Relaxed surfaces of Rb2BrCl5 (Pmc21)

Miller indices refer to the conventional cell with roughly a = 5.9 Å, b = 8.5 Å, c = 9.4 Å. A slab's termination, or an adsorbate's site, needn't be the most stable one. Unless it was free, the lattice is the bulk crystal's, which may come from another functional.

A (100) slab (4 Br, 20 Cl and 8 Rb atoms), relaxed in r2SCAN+rVV10 with the first 16 atoms held:
32
Lattice="8.5018 0 0 0 9.379 0 0 0 24.8024" pbc="T T F"
Cl 4.396 0.629 10.917
Cl 1.013 1.6 10.917
Rb 6.68 3.057 10.917
Br 2.568 3.554 10.917
Cl 4.106 5.318 10.917
Cl 7.489 6.29 10.917
Rb 1.822 7.746 10.917
Br 5.934 8.243 10.917
Cl 6.905 1.171 13.885
Rb 2.498 1.613 13.885
Cl 5.354 3.08 13.885
Cl 0.195 4.178 13.885
Cl 1.596 5.86 13.885
Rb 6.004 6.302 13.885
Cl 3.148 7.769 13.885
Cl 8.307 8.867 13.885
Cl 6.803 1.256 7.926
Cl 5.269 3.108 7.921
Cl 0.267 4.237 7.92
Cl 1.699 5.946 7.926
Cl 3.233 7.797 7.921
Cl 8.235 8.926 7.92
Rb 2.398 1.604 7.972
Rb 6.103 6.293 7.972
Rb 6.594 3.08 16.833
Rb 1.908 7.769 16.833
Cl 4.468 0.554 16.903
Cl 0.92 1.546 16.87
Br 2.483 3.455 16.912
Cl 4.034 5.244 16.903
Cl 7.582 6.235 16.87
Br 6.019 8.144 16.912

A (010) slab (4 Br, 20 Cl and 8 Rb atoms), relaxed in r2SCAN+rVV10:
32
Lattice="5.9349 0 0 0 9.379 0 0 0 32.5132" pbc="T T F"
Cl 2.967 5.187 7.921
Cl 0 7.807 8.664
Cl 2.967 3.535 9.243
Rb 0 1.731 9.686
Br 0 5.912 10.227
Rb 2.967 7.688 10.297
Cl 2.967 1.484 10.805
Cl 0 4.16 11.837
Cl 0 8.714 12.142
Cl 2.967 6.277 13.14
Br 0 1.119 13.657
Rb 2.967 3.045 13.661
Rb 0 6.324 14.476
Cl 2.967 8.208 14.678
Cl 0 3.085 15.195
Cl 2.967 0.509 16.067
Cl 2.967 5.199 16.446
Cl 0 7.774 17.318
Cl 2.967 3.518 17.835
Rb 0 1.635 18.038
Br 0 5.808 18.856
Rb 2.967 7.735 18.852
Cl 2.967 1.588 19.373
Cl 0 4.025 20.371
Cl 0 8.849 20.676
Cl 2.967 6.173 21.708
Rb 2.967 2.998 22.216
Br 0 1.223 22.287
Rb 0 6.42 22.827
Cl 2.967 8.224 23.27
Cl 0 3.118 23.849
Cl 2.967 0.498 24.592

A (001) slab (4 Br, 20 Cl and 8 Rb atoms), relaxed in r2SCAN+rVV10 with the first 18 atoms held:
32
Lattice="5.9349 0 0 0 8.5018 0 0 0 35.7983" pbc="T T F"
Cl 2.967 8.307 12.639
Cl 0 4.396 13.78
Cl 2.967 6.905 14.322
Cl 0 1.013 14.751
Rb 2.967 2.498 14.764
Cl 2.967 5.354 16.231
Rb 0 6.68 16.208
Br 0 2.568 16.705
Cl 2.967 0.195 17.329
Cl 0 4.106 18.469
Cl 2.967 1.596 19.011
Cl 0 7.489 19.441
Rb 2.967 6.004 19.453
Rb 0 1.822 20.897
Cl 2.967 3.148 20.92
Br 0 5.934 21.394
Cl 2.967 8.307 22.018
Cl 0 4.396 23.159
Cl 2.967 0.191 7.893
Cl 2.967 1.546 9.545
Cl 0 7.392 9.983
Rb 2.967 6.153 10.115
Cl 2.967 3.192 11.479
Rb 0 1.739 11.56
Br 0 5.88 11.962
Cl 2.967 6.894 23.761
Rb 2.967 2.54 24.134
Cl 0 1.033 24.212
Cl 2.967 5.428 25.642
Rb 0 6.605 25.584
Br 0 2.681 26.207
Cl 0 4.18 27.928

A (110) slab (6 Br, 30 Cl and 12 Rb atoms), relaxed in r2SCAN+rVV10:
48
Lattice="9.379 0 0 0 10.3684 0 0 0 30.3331" pbc="T T F"
Cl 0.97 6.756 7.912
Cl 3.893 1.516 8.05
Br 8.428 5.648 8.716
Cl 5.705 0.471 8.784
Rb 3.169 4.695 9.269
Rb 1.524 9.805 9.305
Cl 6.391 4.515 9.564
Cl 7.686 9.7 9.561
Cl 1.487 2.477 10.823
Cl 3.2 7.59 10.887
Rb 7.581 2.042 11.285
Rb 6.44 7.262 11.282
Br 3.478 1.256 11.75
Cl 1.234 6.37 11.786
Cl 8.906 5.285 12.595
Cl 5.271 0.071 12.664
Cl 4.205 4.939 12.807
Cl 0.58 10.166 12.816
Cl 5.866 3.793 13.643
Br 8.217 8.911 13.731
Rb 1.601 3.037 14.126
Rb 3.042 8.291 14.083
Cl 7.77 2.515 14.534
Cl 6.265 7.625 14.615
Cl 1.576 5.964 15.718
Cl 3.08 0.705 15.799
Rb 6.29 0.184 16.207
Rb 7.731 5.298 16.25
Br 3.527 4.677 16.602
Cl 1.176 9.796 16.69
Cl 5.27 3.422 17.517
Cl 8.895 8.649 17.526
Cl 0.582 3.149 17.669
Cl 4.217 8.304 17.738
Cl 5.924 7.219 18.547
Br 8.167 1.965 18.583
Rb 2.891 1.178 19.048
Rb 1.75 6.327 19.051
Cl 7.889 5.999 19.446
Cl 6.176 0.743 19.51
Cl 2.996 3.889 20.772
Cl 1.702 9.074 20.769
Rb 6.214 3.784 21.028
Rb 7.858 8.894 21.064
Cl 1.015 2.749 21.549
Br 3.739 7.941 21.617
Cl 8.583 1.704 22.283
Cl 5.659 6.833 22.421

A (101) slab (6 Br, 30 Cl and 12 Rb atoms), relaxed in r2SCAN+rVV10 with the first 24 atoms held:
48
Lattice="8.5018 0 0 0 11.099 0 0 0 31.5554" pbc="T T F"
Cl 3.148 1.805 12.378
Rb 6.68 7.335 12.366
Br 2.568 7.755 12.631
Cl 8.307 2.733 12.965
Cl 4.106 9.246 13.575
Cl 6.905 4.154 13.865
Rb 2.498 4.528 14.101
Cl 7.489 10.067 14.094
Rb 1.822 0.198 14.873
Cl 5.354 5.767 14.885
Br 5.934 0.619 15.139
Cl 0.195 6.695 15.473
Cl 4.396 2.11 16.083
Cl 1.596 8.117 16.372
Cl 1.013 2.93 16.602
Rb 6.004 8.491 16.609
Rb 6.68 4.161 17.381
Cl 3.148 9.73 17.393
Br 2.568 4.581 17.647
Cl 8.307 10.658 17.98
Cl 4.106 6.072 18.59
Cl 6.905 0.981 18.88
Rb 2.498 1.354 19.116
Cl 7.489 6.893 19.11
Cl 0.075 5.872 8.046
Cl 7.318 1.969 8.932
Cl 7.096 7.314 8.879
Rb 2.545 7.704 9.211
Cl 5.484 8.878 9.739
Br 5.836 3.615 9.856
Rb 1.503 3.378 10.016
Cl 0.265 9.837 10.412
Cl 4.285 5.218 10.825
Cl 1.63 0.161 11.337
Rb 6.041 0.516 11.561
Cl 0.986 6.119 11.635
Cl 5.323 2.576 19.834
Rb 1.842 8.189 19.98
Br 5.971 8.582 20.174
Cl 0.107 3.564 20.621
Cl 4.494 10.092 21.139
Rb 5.776 5.294 21.502
Cl 1.589 5.095 21.576
Cl 1.173 10.965 21.751
Rb 6.784 1.076 22.267
Cl 3 6.621 22.532
Br 2.814 1.472 22.69
Cl 4.428 2.969 23.557

A (102) slab (6 Br, 30 Cl and 12 Rb atoms), relaxed in r2SCAN+rVV10 with the first 16 atoms held:
48
Lattice="8.5018 0 0 0 15.1281 0 0 0 26.2595" pbc="T T F"
Cl 1.013 6.807 11.629
Cl 7.489 14.371 11.629
Cl 8.307 3.169 11.812
Cl 0.195 10.733 11.812
Rb 1.822 0.146 12.772
Rb 6.68 7.71 12.772
Cl 6.905 4.212 13.132
Cl 1.596 11.776 13.132
Br 5.934 0.454 13.162
Br 2.568 8.018 13.162
Rb 2.498 4.486 13.479
Rb 6.004 12.05 13.479
Cl 4.396 1.548 14.547
Cl 4.106 9.112 14.547
Cl 5.354 5.396 14.63
Cl 3.148 12.96 14.63
Cl 7.261 3.745 7.739
Cl 1.24 11.309 7.739
Cl 0.023 0.151 8.124
Cl 8.479 7.715 8.124
Rb 1.464 4.752 9.184
Br 5.799 5.029 9.163
Rb 7.038 12.316 9.184
Br 2.703 12.593 9.163
Cl 1.419 1.215 9.4
Cl 7.083 8.779 9.4
Rb 6.008 1.614 9.876
Rb 2.494 9.178 9.876
Cl 4.277 6.229 10.608
Cl 4.225 13.793 10.608
Cl 3.033 2.467 10.821
Cl 5.469 10.031 10.821
Cl 1.175 2.22 15.455
Cl 7.327 9.784 15.455
Cl 0.101 6.079 15.607
Cl 8.401 13.643 15.607
Rb 6.731 3.049 16.402
Rb 1.771 10.613 16.402
Br 2.801 3.487 16.93
Br 5.701 11.051 16.93
Cl 1.557 7.228 17.014
Cl 6.945 14.792 17.014
Rb 5.749 7.438 17.1
Rb 2.753 15.002 17.1
Cl 4.356 4.583 18.262
Cl 4.146 12.147 18.262
Cl 5.561 0.827 18.426
Cl 2.941 8.391 18.426

A (120) slab (8 Br, 40 Cl and 16 Rb atoms), relaxed in r2SCAN+rVV10 with the first 38 atoms held:
64
Lattice="9.379 0 0 0 14.6005 0 0 0 32.862" pbc="T T F"
Cl 5.86 6.308 12.545
Rb 6.302 13.517 12.672
Cl 5.318 2.434 12.857
Cl 0.629 2.265 13.093
Rb 1.613 5.783 13.278
Cl 1.171 12.992 13.405
Cl 7.769 5.405 13.806
Cl 1.6 9.06 13.799
Br 8.243 1.37 14.343
Rb 7.746 8.589 14.456
Cl 8.867 12.176 14.544
Rb 3.057 0.935 14.95
Cl 4.178 11.949 14.862
Br 3.554 8.155 15.063
Cl 6.29 0.464 15.608
Cl 3.08 4.12 15.6
Cl 5.86 11.133 16.001
Rb 6.302 3.741 16.128
Cl 5.318 7.259 16.313
Cl 0.629 7.09 16.549
Rb 1.613 10.608 16.734
Cl 1.171 3.217 16.861
Cl 7.769 10.23 17.262
Cl 1.6 13.885 17.255
Br 8.243 6.195 17.799
Rb 7.746 13.414 17.912
Cl 8.867 2.401 18
Cl 4.178 2.173 18.318
Rb 3.057 5.76 18.406
Br 3.554 12.98 18.519
Cl 6.29 5.289 19.063
Cl 3.08 8.945 19.056
Cl 5.86 1.357 19.457
Rb 6.302 8.566 19.584
Cl 5.318 12.084 19.769
Cl 0.629 11.915 20.005
Rb 1.613 0.832 20.19
Cl 1.171 8.042 20.317
Cl 4.056 1.967 8.043
Cl 5.794 1.298 9.15
Cl 0.933 11.971 9.651
Rb 1.565 0.795 9.898
Cl 1.571 4.199 10.332
Cl 7.819 0.567 10.379
Br 8.436 11.153 10.812
Rb 7.604 3.671 11
Cl 4.175 7.111 11.425
Br 3.497 3.315 11.592
Rb 3.226 10.61 11.569
Cl 6.431 10.312 12.027
Cl 3.134 13.837 12.158
Cl 7.823 0.512 20.704
Cl 1.741 4.038 20.835
Rb 7.916 3.74 21.293
Br 8.187 11.034 21.27
Cl 8.864 7.238 21.437
Rb 2.915 10.679 21.862
Br 3.746 3.196 22.05
Cl 6.26 10.151 22.53
Cl 3.13 13.782 22.483
Rb 6.254 13.554 22.964
Cl 5.622 2.378 23.211
Cl 1.105 13.051 23.712
Cl 8.746 12.383 24.819

A (011) slab (4 Br, 20 Cl and 8 Rb atoms), relaxed in r2SCAN+rVV10 with the first 14 atoms held:
32
Lattice="5.9349 0 0 0 12.6588 0 0 0 27.9238" pbc="T T F"
Cl 2.967 5.958 11.936
Cl 2.967 3.77 12.027
Cl 2.967 1.314 12.16
Rb 0 8.143 12.677
Cl 0 11.476 12.738
Rb 0 2.222 13.127
Cl 2.967 9.017 13.675
Cl 0 5.205 14.249
Rb 2.967 12.022 14.806
Cl 2.967 2.746 15.374
Rb 2.967 6.193 15.358
Cl 0 0.37 15.898
Cl 0 8.197 16.103
Br 0 10.536 16.057
Cl 0 12.018 7.941
Rb 2.967 6.584 8.787
Rb 2.967 0.46 9.087
Cl 2.967 9.781 9.104
Cl 0 7.348 9.486
Br 0 4.847 9.622
Cl 0 2.502 9.694
Br 0 11.715 10.355
Cl 2.967 9.409 11.267
Br 0 4.821 16.742
Cl 2.967 2.479 17.646
Cl 2.967 11.681 18.3
Cl 2.967 9.465 18.388
Cl 2.967 7.039 18.543
Rb 0 1.298 18.915
Cl 0 4.57 19.054
Rb 0 7.836 19.245
Cl 2.967 2.182 19.964
